Relaxed structures from a DFT study of Hf(NEtMe)4 adsorbed on amorphous Al2O3 with 7.2 OH per nm²

They can include metastable forms and reference structures, such as a clean host or a free molecule. Learned potentials proposed many of the starting structures, and made any amorphous part.

A slab (Al72C12H60HfN4O122), relaxed in r2SCAN+rVV10 with the first 104 atoms held:
271
Lattice="14.9465 0 0 -0.4733 14.8365 0 0 0 36" pbc="T T F"
H 10.179 3.767 5
H 2.469 11.185 5
H 1.038 0.044 5.199
H 8.275 7.462 5.199
H 3.041 3.541 5.731
H 10.277 10.959 5.731
O 0.355 0.411 5.761
O 10.582 3.503 5.829
O 7.592 7.829 5.761
O 2.872 10.921 5.829
H 12.92 3.476 6.071
H 5.21 10.895 6.071
O 3.419 3.941 6.52
O 10.655 11.36 6.52
H 5.532 0.909 6.611
H 12.769 8.327 6.611
O 12.959 4.206 6.703
H 6.51 6.627 6.696
O 5.249 11.624 6.703
H 13.746 14.045 6.696
O 0.907 3.279 6.923
O 9.609 5.759 6.856
O 8.144 10.697 6.923
O 1.899 13.177 6.856
O 2.869 1.349 7.008
O 5.553 1.782 7.013
O 10.105 8.767 7.008
O 12.79 9.2 7.013
O 9.796 0.95 7.106
Al 0.861 1.464 7.097
Al 9.611 2.621 7.104
O 7.967 3.343 7.13
Al 11.228 4.802 7.081
O 2.086 8.368 7.106
Al 8.097 8.883 7.097
Al 1.901 10.039 7.104
O 0.257 10.761 7.13
Al 3.518 12.22 7.081
O 6.423 5.827 7.281
O 13.659 13.245 7.281
Al 8.091 5.105 7.485
Al 0.382 12.523 7.485
Al 4.02 2.601 7.626
O 11.853 6.381 7.639
Al 11.257 10.019 7.626
O 4.143 13.8 7.639
O 14.057 1.818 7.656
O 6.348 9.236 7.656
Al 2.06 4.405 7.78
Al 10.14 7.227 7.85
Al 9.296 11.824 7.78
Al 2.43 14.646 7.85
Al 14.329 3.701 7.858
Al 6.62 11.12 7.858
O 3.364 5.818 8.201
O 10.601 13.236 8.201
Al 6.812 2.434 8.336
O 10.482 3.667 8.326
Al 14.049 9.853 8.336
O 2.772 11.086 8.326
Al 10.332 0.011 8.432
O 1.192 0.202 8.424
Al 2.622 7.429 8.432
O 8.428 7.62 8.424
O 5.396 3.583 8.509
O 0.506 5.039 8.528
Al 5.085 5.312 8.5
O 12.633 11.001 8.509
O 7.743 12.458 8.528
Al 12.322 12.73 8.5
O 2.82 3.28 8.972
O 10.057 10.698 8.972
Al 12.64 7.015 9.114
Al 4.93 14.433 9.114
O 6.635 0.832 9.174
Al 13.199 1.683 9.16
O 8.344 5.219 9.245
O 13.872 8.251 9.174
Al 5.489 9.102 9.16
O 0.634 12.637 9.245
O 11.574 0.961 9.329
O 3.864 8.38 9.329
O 13.266 3.426 9.36
O 5.556 10.844 9.36
O 3.74 0.205 9.503
O 10.977 7.623 9.503
O 8.234 2.634 9.619
O 0.524 10.053 9.619
Al 7.493 6.851 9.739
O 1.411 7.275 9.674
Al -0.216 14.27 9.739
O 8.648 14.694 9.674
Al 9.451 3.925 9.782
Al 1.741 11.344 9.782
O 5.783 6.028 9.955
O 13.02 13.446 9.955
O 13.334 5.786 10.122
O 5.624 13.205 10.122
Al 0.323 5.853 10.183
Al 7.559 13.271 10.183
O 14.385 0.993 10.252
O 6.675 8.411 10.252
Al 7.978 1.094 10.604
Al 0.268 8.512 10.604
Al 2.657 3.53 10.643
Al 9.887 10.977 10.642
Al 12.509 4.329 10.7
Al 4.813 11.739 10.719
O 3.007 11.912 10.941
O 10.704 4.461 10.957
Al 2.932 0.38 11.085
Al 11.047 0.921 11.083
Al 10.179 7.832 11.086
Al 3.34 8.345 11.073
O 1.119 4.367 11.182
O 8.623 6.927 11.209
O 8.354 11.804 11.202
O 0.895 14.352 11.22
O 3.996 4.327 11.492
O 11.238 11.765 11.493
O 9.547 1.706 11.564
O 2.838 2.07 11.573
O 0.143 6.922 11.622
O 1.844 9.127 11.559
O 4.654 9.465 11.641
O 10.062 9.521 11.573
O 7.387 14.337 11.619
O 6.601 1.68 11.744
O 12.361 2.049 11.666
Al 5.178 5.742 11.683
Al 12.421 13.176 11.688
O 13.886 9.126 11.777
Al 13.953 1.246 11.897
Al 6.235 8.655 11.901
O 3.719 6.917 12.044
O 10.956 14.342 12.066
O 11.388 7.21 12.177
O 3.619 14.526 12.221
O 6.636 4.752 12.315
O 13.895 12.202 12.334
O 12.696 4.529 12.513
O 6.229 7.057 12.528
O 5.034 11.939 12.524
O 13.458 14.493 12.531
Al 7.814 6.274 12.698
Al 0.101 13.713 12.725
Al 5.407 0.747 12.766
Al 6.628 3.088 12.817
Al 10.827 4.847 12.813
Al 12.663 8.224 12.778
Al 13.904 10.543 12.842
Al 3.242 12.406 12.81
Al 0.667 3.867 12.861
Al 7.883 11.295 12.884
O 14.494 2.508 12.974
Al 3.672 3.433 13.04
O 6.78 9.925 12.969
Al 10.909 10.858 13.031
Al 9.471 2.045 13.307
O 9.099 5.148 13.34
Al 0.34 6.907 13.328
Al 1.796 9.52 13.293
Al 7.552 14.278 13.321
Al 4.847 10.273 13.416
O 1.463 12.653 13.368
O 5.043 2.425 13.496
Al 12.553 2.793 13.47
O 10.791 3.162 13.543
O 12.304 9.889 13.501
O 3.1 10.654 13.502
H 8.671 4.238 13.65
H 1.075 11.745 13.675
O 8.061 2.915 13.786
O 2.044 3.152 13.758
O 0.101 5.225 13.8
O 0.39 10.377 13.799
O 9.288 10.563 13.762
O 9.489 0.326 13.866
O 3.99 5.083 13.884
Al 3.503 6.996 13.903
O 13.62 7.234 13.923
O 8.559 7.452 13.91
O 1.795 7.783 13.868
O 11.215 12.508 13.905
O 7.338 12.622 13.884
Al 10.728 14.395 13.937
O 5.926 14.684 13.913
O 1.257 0.047 13.972
Al 13.158 5.452 14.084
O 4.595 8.54 14.123
O 12.311 1.097 14.189
O 11.378 5.757 14.332
O 3.717 13.176 14.446
Al 1.496 1.672 14.613
Al 8.761 9.064 14.585
Al 5.521 12.961 14.559
O 13.108 3.81 14.941
H 4.039 5.046 14.856
Al 9.858 6.525 14.856
H 11.298 12.433 14.87
Al 2.155 13.968 14.853
H 12.778 0.934 15.017
H 5.02 8.393 14.977
O 5.393 11.09 15.073
O 3.038 0.949 15.252
O 10.248 8.317 15.34
H 6.264 10.639 15.282
H 13.911 3.425 15.353
H 3.813 1.331 15.662
O 3.589 6.661 15.655
O 7.534 9.64 15.668
H 3.254 9.979 15.737
O 10.777 14.066 15.695
O 0.326 2.222 15.778
H 10.908 8.649 15.947
H 7.671 14.349 15.913
H 5.87 0.623 16.175
H 3.04 7.177 16.243
H 1.614 10.458 16.151
O 9.178 5.876 16.293
H 10.4 14.714 16.289
O 1.565 13.365 16.352
H 9.313 4.956 16.515
H 7.312 9.27 16.523
H 7.839 12.705 16.463
N 5.853 13.402 16.467
H 0.256 1.757 16.613
C 2.549 10.054 16.56
H 1.974 12.571 16.712
C 7.31 13.639 16.669
H 4.046 14.453 16.759
C 5.12 14.628 16.837
H 2.326 9.038 16.925
H 4.733 8.183 17.311
N 3.1 10.862 17.638
Hf 5.015 11.618 17.632
H 5.8 0.083 17.867
H 0.293 10.888 17.93
C 7.72 14.209 18.027
H 7.996 0.443 18.089
H 8.441 10.171 18.066
H 8.793 14.062 18.164
H 7.043 8.233 18.313
N 6.325 10.209 18.302
C 4.9 8.17 18.39
H 7.767 11.763 18.379
C 7.659 10.706 18.621
H 0.899 12.395 18.606
H 3.076 13.618 18.614
H 4.903 7.124 18.699
C 6.215 8.823 18.746
C 2.27 10.718 18.841
C 0.868 11.316 18.752
H 4.065 8.677 18.873
H 7.199 13.732 18.859
H 2.167 9.641 19.057
N 4.789 12.629 19.371
C 3.682 13.563 19.522
H 7.877 10.59 19.692
H 0.327 11.106 19.678
H 2.799 11.152 19.687
H 6.376 8.781 19.835
H 4.037 14.577 19.754
H 3.004 13.262 20.332
H 6.541 12.134 20.403
C 5.525 12.469 20.619
H 4.839 10.486 21.129
H 5.623 13.45 21.108
C 4.883 11.477 21.585
H 3.867 11.773 21.853
H 5.463 11.408 22.508

A slab (Al72C12H60HfN4O122), relaxed in r2SCAN+rVV10 with the first 104 atoms held:
271
Lattice="14.9465 0 0 -0.4733 14.8365 0 0 0 36" pbc="T T F"
H 10.179 3.767 5
H 2.469 11.185 5
H 1.038 0.044 5.199
H 8.275 7.462 5.199
H 3.041 3.541 5.731
H 10.277 10.959 5.731
O 0.355 0.411 5.761
O 10.582 3.503 5.829
O 7.592 7.829 5.761
O 2.872 10.921 5.829
H 12.92 3.476 6.071
H 5.21 10.895 6.071
O 3.419 3.941 6.52
O 10.655 11.36 6.52
H 5.532 0.909 6.611
H 12.769 8.327 6.611
O 12.959 4.206 6.703
H 6.51 6.627 6.696
O 5.249 11.624 6.703
H 13.746 14.045 6.696
O 0.907 3.279 6.923
O 9.609 5.759 6.856
O 8.144 10.697 6.923
O 1.899 13.177 6.856
O 2.869 1.349 7.008
O 5.553 1.782 7.013
O 10.105 8.767 7.008
O 12.79 9.2 7.013
O 9.796 0.95 7.106
Al 0.861 1.464 7.097
Al 9.611 2.621 7.104
O 7.967 3.343 7.13
Al 11.228 4.802 7.081
O 2.086 8.368 7.106
Al 8.097 8.883 7.097
Al 1.901 10.039 7.104
O 0.257 10.761 7.13
Al 3.518 12.22 7.081
O 6.423 5.827 7.281
O 13.659 13.245 7.281
Al 8.091 5.105 7.485
Al 0.382 12.523 7.485
Al 4.02 2.601 7.626
O 11.853 6.381 7.639
Al 11.257 10.019 7.626
O 4.143 13.8 7.639
O 14.057 1.818 7.656
O 6.348 9.236 7.656
Al 2.06 4.405 7.78
Al 10.14 7.227 7.85
Al 9.296 11.824 7.78
Al 2.43 14.646 7.85
Al 14.329 3.701 7.858
Al 6.62 11.12 7.858
O 3.364 5.818 8.201
O 10.601 13.236 8.201
Al 6.812 2.434 8.336
O 10.482 3.667 8.326
Al 14.049 9.853 8.336
O 2.772 11.086 8.326
Al 10.332 0.011 8.432
O 1.192 0.202 8.424
Al 2.622 7.429 8.432
O 8.428 7.62 8.424
O 5.396 3.583 8.509
O 0.506 5.039 8.528
Al 5.085 5.312 8.5
O 12.633 11.001 8.509
O 7.743 12.458 8.528
Al 12.322 12.73 8.5
O 2.82 3.28 8.972
O 10.057 10.698 8.972
Al 12.64 7.015 9.114
Al 4.93 14.433 9.114
O 6.635 0.832 9.174
Al 13.199 1.683 9.16
O 8.344 5.219 9.245
O 13.872 8.251 9.174
Al 5.489 9.102 9.16
O 0.634 12.637 9.245
O 11.574 0.961 9.329
O 3.864 8.38 9.329
O 13.266 3.426 9.36
O 5.556 10.844 9.36
O 3.74 0.205 9.503
O 10.977 7.623 9.503
O 8.234 2.634 9.619
O 0.524 10.053 9.619
Al 7.493 6.851 9.739
O 1.411 7.275 9.674
Al -0.216 14.27 9.739
O 8.648 14.694 9.674
Al 9.451 3.925 9.782
Al 1.741 11.344 9.782
O 5.783 6.028 9.955
O 13.02 13.446 9.955
O 13.334 5.786 10.122
O 5.624 13.205 10.122
Al 0.323 5.853 10.183
Al 7.559 13.271 10.183
O 14.385 0.993 10.252
O 6.675 8.411 10.252
Al 7.978 1.094 10.604
Al 0.268 8.512 10.604
Al 2.657 3.55 10.642
Al 9.895 10.976 10.639
Al 12.509 4.326 10.703
Al 4.803 11.745 10.7
O 10.709 4.461 10.951
O 2.998 11.884 10.952
Al 2.939 0.407 11.087
Al 11.05 0.93 11.082
Al 10.18 7.834 11.088
Al 3.343 8.339 11.085
O 1.121 4.373 11.193
O 8.623 6.938 11.203
O 8.361 11.795 11.192
O 0.909 14.349 11.209
O 3.994 4.339 11.502
O 11.238 11.759 11.492
O 9.548 1.701 11.574
O 2.818 2.095 11.577
O 0.149 6.92 11.624
O 1.843 9.12 11.568
O 10.059 9.525 11.578
O 7.388 14.338 11.625
O 12.361 2.064 11.654
Al 5.186 5.745 11.69
O 4.655 9.468 11.66
Al 12.419 13.169 11.69
O 6.623 1.687 11.76
O 13.89 9.121 11.768
Al 13.946 1.246 11.898
Al 6.244 8.653 11.898
O 3.735 6.925 12.071
O 10.969 14.351 12.063
O 11.398 7.206 12.164
O 3.663 14.593 12.181
O 6.629 4.754 12.325
O 13.887 12.194 12.321
O 12.693 4.543 12.519
O 6.244 7.061 12.535
O 4.997 11.956 12.51
O 13.469 14.491 12.536
Al 7.832 6.277 12.7
Al 0.111 13.71 12.707
Al 5.422 0.774 12.779
Al 6.639 3.096 12.833
Al 10.825 4.87 12.814
Al 12.676 8.211 12.773
Al 13.892 10.535 12.828
Al 3.137 12.301 12.805
Al 0.681 3.847 12.875
Al 7.926 11.258 12.874
O 14.483 2.514 12.968
Al 3.667 3.426 13.044
O 6.787 9.922 12.958
Al 10.903 10.834 13.031
Al 9.483 2.051 13.319
O 9.093 5.118 13.271
Al 0.352 6.881 13.329
Al 1.778 9.481 13.31
O 1.407 12.59 13.343
Al 7.59 14.295 13.33
O 5.05 2.437 13.5
Al 12.559 2.813 13.463
O 10.798 3.173 13.547
O 12.305 9.873 13.484
Al 4.847 10.218 13.456
O 3.091 10.602 13.53
H 8.681 4.237 13.618
H 0.988 11.676 13.658
O 8.057 2.884 13.809
O 2.05 3.118 13.79
O 0.108 5.208 13.807
O 0.374 10.359 13.801
O 9.294 10.53 13.79
O 7.357 12.62 13.811
O 1.324 0.043 13.924
O 9.521 0.326 13.887
O 3.956 5.077 13.91
Al 3.52 6.986 13.946
O 13.636 7.23 13.919
O 8.604 7.436 13.905
O 1.801 7.759 13.882
O 11.216 12.502 13.881
Al 10.766 14.404 13.936
O 5.923 14.632 13.918
Al 13.155 5.461 14.091
Al 5.461 12.855 14.097
O 12.337 1.117 14.173
O 4.62 8.526 14.177
O 11.373 5.793 14.333
O 3.683 13.177 14.35
Al 1.519 1.636 14.648
Al 8.716 9.041 14.638
H 11.351 12.426 14.84
H 12.886 0.929 14.944
O 13.101 3.823 14.948
H 4.017 5.016 14.88
Al 9.892 6.584 14.941
O 5.408 11.214 14.935
Al 2.148 13.927 14.862
H 5.092 8.388 15.01
H 6.218 10.789 15.306
O 3.009 0.873 15.382
H 13.898 3.436 15.362
O 10.136 8.328 15.527
O 3.605 6.652 15.696
O 7.435 9.559 15.689
O 10.893 14.064 15.684
O 0.291 2.15 15.77
H 3.652 1.186 16.017
H 12 10.19 15.994
H 9.38 4.784 16.32
O 9.222 5.726 16.273
H 3.197 7.26 16.311
O 1.442 13.257 16.279
H 10.641 14.734 16.318
H 10.389 8.736 16.404
H 10.725 11.357 16.371
H 1.557 12.33 16.481
H 0.227 1.702 16.614
H 8.13 11.571 16.608
H 8.757 13.207 16.631
H 7.495 9.402 16.653
H 13.014 12.307 16.682
C 11.523 10.747 16.814
H 5.236 9.846 17.125
C 8.147 12.494 17.198
H 7.109 12.866 17.239
H 7.308 7.292 17.437
C 12.551 11.677 17.445
H 12.37 8.308 17.467
H 5.175 8.141 17.612
N 10.877 9.792 17.729
H 13.35 11.123 17.94
H 9.575 0.157 18.008
C 5.156 9.171 17.977
H 8.874 7.429 18.183
H 12.081 12.344 18.17
C 7.816 7.663 18.334
C 11.822 8.817 18.274
H 4.182 9.339 18.443
N 8.67 12.246 18.536
N 7.62 9.092 18.562
H 11.289 8.049 18.842
H 10.501 14.269 18.816
H 12.566 9.265 18.944
Hf 9.223 10.335 18.896
C 6.263 9.419 19.001
C 9.463 14.582 18.952
H 7.457 7.072 19.187
H 6.242 10.473 19.301
C 8.604 13.404 19.407
H 7.557 13.742 19.492
H 9.908 0.547 19.692
H 6.034 8.829 19.903
H 11.112 11.724 20.076
H 8.912 13.098 20.411
N 9.823 10.218 20.821
C 10.916 11.163 21.001
H 8.719 7.725 21.073
H 11.854 10.66 21.275
H 7.526 8.927 21.573
H 10.691 11.906 21.779
C 8.463 8.444 21.853
C 9.566 9.466 22.029
H 10.491 8.959 22.349
H 8.299 7.893 22.78
H 9.305 10.157 22.847

A slab (Al72C12H60HfN4O122), relaxed in r2SCAN+rVV10 with the first 104 atoms held:
271
Lattice="14.9465 0 0 -0.4733 14.8365 0 0 0 36" pbc="T T F"
H 10.179 3.767 5
H 2.469 11.185 5
H 1.038 0.044 5.199
H 8.275 7.462 5.199
H 3.041 3.541 5.731
H 10.277 10.959 5.731
O 0.355 0.411 5.761
O 10.582 3.503 5.829
O 7.592 7.829 5.761
O 2.872 10.921 5.829
H 12.92 3.476 6.071
H 5.21 10.895 6.071
O 3.419 3.941 6.52
O 10.655 11.36 6.52
H 5.532 0.909 6.611
H 12.769 8.327 6.611
O 12.959 4.206 6.703
H 6.51 6.627 6.696
O 5.249 11.624 6.703
H 13.746 14.045 6.696
O 0.907 3.279 6.923
O 9.609 5.759 6.856
O 8.144 10.697 6.923
O 1.899 13.177 6.856
O 2.869 1.349 7.008
O 5.553 1.782 7.013
O 10.105 8.767 7.008
O 12.79 9.2 7.013
O 9.796 0.95 7.106
Al 0.861 1.464 7.097
Al 9.611 2.621 7.104
O 7.967 3.343 7.13
Al 11.228 4.802 7.081
O 2.086 8.368 7.106
Al 8.097 8.883 7.097
Al 1.901 10.039 7.104
O 0.257 10.761 7.13
Al 3.518 12.22 7.081
O 6.423 5.827 7.281
O 13.659 13.245 7.281
Al 8.091 5.105 7.485
Al 0.382 12.523 7.485
Al 4.02 2.601 7.626
O 11.853 6.381 7.639
Al 11.257 10.019 7.626
O 4.143 13.8 7.639
O 14.057 1.818 7.656
O 6.348 9.236 7.656
Al 2.06 4.405 7.78
Al 10.14 7.227 7.85
Al 9.296 11.824 7.78
Al 2.43 14.646 7.85
Al 14.329 3.701 7.858
Al 6.62 11.12 7.858
O 3.364 5.818 8.201
O 10.601 13.236 8.201
Al 6.812 2.434 8.336
O 10.482 3.667 8.326
Al 14.049 9.853 8.336
O 2.772 11.086 8.326
Al 10.332 0.011 8.432
O 1.192 0.202 8.424
Al 2.622 7.429 8.432
O 8.428 7.62 8.424
O 5.396 3.583 8.509
O 0.506 5.039 8.528
Al 5.085 5.312 8.5
O 12.633 11.001 8.509
O 7.743 12.458 8.528
Al 12.322 12.73 8.5
O 2.82 3.28 8.972
O 10.057 10.698 8.972
Al 12.64 7.015 9.114
Al 4.93 14.433 9.114
O 6.635 0.832 9.174
Al 13.199 1.683 9.16
O 8.344 5.219 9.245
O 13.872 8.251 9.174
Al 5.489 9.102 9.16
O 0.634 12.637 9.245
O 11.574 0.961 9.329
O 3.864 8.38 9.329
O 13.266 3.426 9.36
O 5.556 10.844 9.36
O 3.74 0.205 9.503
O 10.977 7.623 9.503
O 8.234 2.634 9.619
O 0.524 10.053 9.619
Al 7.493 6.851 9.739
O 1.411 7.275 9.674
Al -0.216 14.27 9.739
O 8.648 14.694 9.674
Al 9.451 3.925 9.782
Al 1.741 11.344 9.782
O 5.783 6.028 9.955
O 13.02 13.446 9.955
O 13.334 5.786 10.122
O 5.624 13.205 10.122
Al 0.323 5.853 10.183
Al 7.559 13.271 10.183
O 14.385 0.993 10.252
O 6.675 8.411 10.252
Al 7.978 1.094 10.604
Al 0.268 8.512 10.604
Al 2.664 3.555 10.642
Al 12.507 4.327 10.695
Al 9.873 10.918 10.669
Al 4.811 11.747 10.696
O 10.698 4.453 10.968
O 3.005 11.878 10.954
Al 2.948 0.413 11.087
Al 11.047 0.937 11.069
Al 10.104 7.818 11.058
Al 3.36 8.343 11.09
O 1.128 4.379 11.192
O 8.601 6.827 11.206
O 8.368 11.856 11.175
O 0.918 14.36 11.212
O 9.613 9.419 11.428
O 4.005 4.339 11.505
O 9.546 1.71 11.568
O 2.828 2.102 11.584
O 0.143 6.927 11.616
O 1.856 9.125 11.57
O 11.226 11.694 11.565
O 7.37 14.357 11.618
O 12.365 2.069 11.651
Al 5.186 5.755 11.688
O 4.685 9.448 11.687
Al 12.405 13.172 11.713
O 6.628 1.703 11.766
O 13.886 9.133 11.798
Al 13.95 1.246 11.893
Al 6.303 8.662 11.901
O 10.972 14.367 12.032
O 3.718 6.916 12.07
O 11.342 7.331 12.189
O 3.671 14.603 12.186
O 13.914 12.209 12.305
O 6.627 4.759 12.353
O 12.689 4.528 12.506
O 6.231 7.069 12.535
O 5.013 11.942 12.506
O 13.481 14.498 12.536
Al 7.808 6.263 12.714
Al 0.118 13.711 12.704
Al 5.442 0.769 12.781
Al 6.639 3.099 12.847
Al 10.807 4.804 12.82
Al 12.623 8.293 12.818
Al 13.916 10.561 12.829
Al 7.98 11.251 12.824
Al 3.156 12.29 12.805
Al 0.681 3.863 12.87
O 14.495 2.515 12.965
Al 3.673 3.424 13.041
O 6.83 9.923 12.981
Al 9.473 2.034 13.309
Al 0.317 6.91 13.319
Al 1.791 9.487 13.311
Al 11.033 11.176 13.293
O 1.433 12.603 13.348
Al 7.608 14.276 13.311
Al 12.573 2.809 13.447
O 9.091 5.133 13.378
O 5.055 2.433 13.515
O 12.327 9.98 13.542
Al 4.867 10.197 13.458
O 3.11 10.602 13.54
O 10.801 3.133 13.557
H 8.669 4.23 13.701
H 1.014 11.687 13.667
O 8.067 2.894 13.819
O 2.05 3.135 13.785
O 0.092 5.227 13.794
O 0.397 10.383 13.808
O 9.392 10.615 13.762
O 7.374 12.601 13.78
O 9.537 0.315 13.876
O 3.952 5.077 13.918
Al 3.493 6.977 13.93
O 13.601 7.248 13.916
O 8.572 7.459 13.899
O 1.774 7.765 13.883
Al 10.815 14.399 13.932
O 5.948 14.625 13.919
O 1.315 0.029 13.955
O 11.353 12.723 14.008
Al 13.149 5.463 14.063
Al 5.493 12.839 14.082
O 12.386 1.108 14.167
O 4.59 8.509 14.193
O 11.376 5.742 14.296
O 3.721 13.172 14.342
Al 8.852 9.081 14.542
Al 1.526 1.643 14.628
Al 9.878 6.537 14.83
Al 2.196 13.945 14.844
H 12.965 0.987 14.929
O 13.106 3.82 14.936
H 3.977 5.026 14.889
O 5.436 11.195 14.944
H 4.809 8.424 15.13
O 10.363 8.31 15.235
O 3.041 0.905 15.333
H 13.909 3.439 15.342
H 6.26 10.814 15.309
H 14.002 12.504 15.532
O 3.55 6.685 15.7
H 3.773 1.261 15.836
O 0.286 2.132 15.753
O 7.732 9.623 15.767
H 11.696 12.416 15.82
H 13.283 14.092 15.822
O 10.668 14.48 15.837
H 10.688 0.482 16.005
H 10.884 8.601 15.984
H 8.384 13.456 16.192
O 9.244 5.949 16.315
H 2.897 7.112 16.253
H 12.954 10.554 16.272
C 13.487 13.122 16.275
O 1.592 13.256 16.305
H 7.484 8.973 16.429
H 1.932 12.394 16.547
H 9.366 5.037 16.578
H 7.787 11.856 16.63
H 0.32 1.813 16.656
N 12.227 12.481 16.705
H 10.457 10.441 16.964
C 7.996 12.858 17.019
H 11.185 2.634 17.11
C 12.524 11.092 17.128
H 14.173 13.257 17.107
H 7.05 13.317 17.339
H 13.123 1.025 17.373
H 8.801 1.922 17.367
C 11.3 10.375 17.659
H 11.531 9.323 17.849
H 13.298 11.134 17.898
Hf 10.671 13.852 17.896
H 13.466 2.629 18.003
C 11.371 2.114 18.071
N 8.976 12.794 18.098
N 10.501 0.963 18.22
C 12.844 1.745 18.155
C 9.114 1.381 18.278
H 8.455 0.519 18.395
H 10.97 10.811 18.601
H 8.331 10.925 18.784
H 11.149 2.859 18.853
H 13.693 13.02 19.01
H 13.085 1.303 19.123
H 8.933 2.06 19.125
C 8.559 11.924 19.187
H 6.461 12.501 19.345
N 11.754 13.472 19.598
H 9.402 11.803 19.873
C 13.122 13.137 19.933
C 7.354 12.441 19.968
H 12.817 11.017 20.275
H 7.556 13.436 20.371
H 13.589 13.978 20.475
H 10.005 14.256 20.484
H 7.13 11.774 20.803
C 13.278 11.872 20.774
C 11 13.898 20.77
H 14.335 11.649 20.934
H 11.5 14.731 21.29
H 10.851 13.087 21.495
H 12.813 11.979 21.755
